Relaxed crystal structures

AlTi4ON2 (P63/mmc), relaxed in r2SCAN:
{"group": "P6_3/mmc", "cell": {"a": 2.988, "c": 23.556}, "sites": [["Al", "2c", "1/3", "2/3", 0.25], ["Ti", "4e", 0, 0, 0.1543], ["Ti", "4f", "1/3", "2/3", 0.058], ["O", "2a", 0, 0, 0], ["N", "4f", "1/3", "2/3", 0.606]]}

Hf4CN3 (R-3m), relaxed in r2SCAN:
{"group": "R-3m", "cell": {"a": 3.223, "c": 31.563}, "sites": [["Hf", "6c", 0, 0, 0.1258], ["Hf", "6c", 0, 0, 0.3743], ["C", "3a", 0, 0, 0], ["N", "3b", 0, 0, 0.5], ["N", "6c", 0, 0, 0.2484]]}
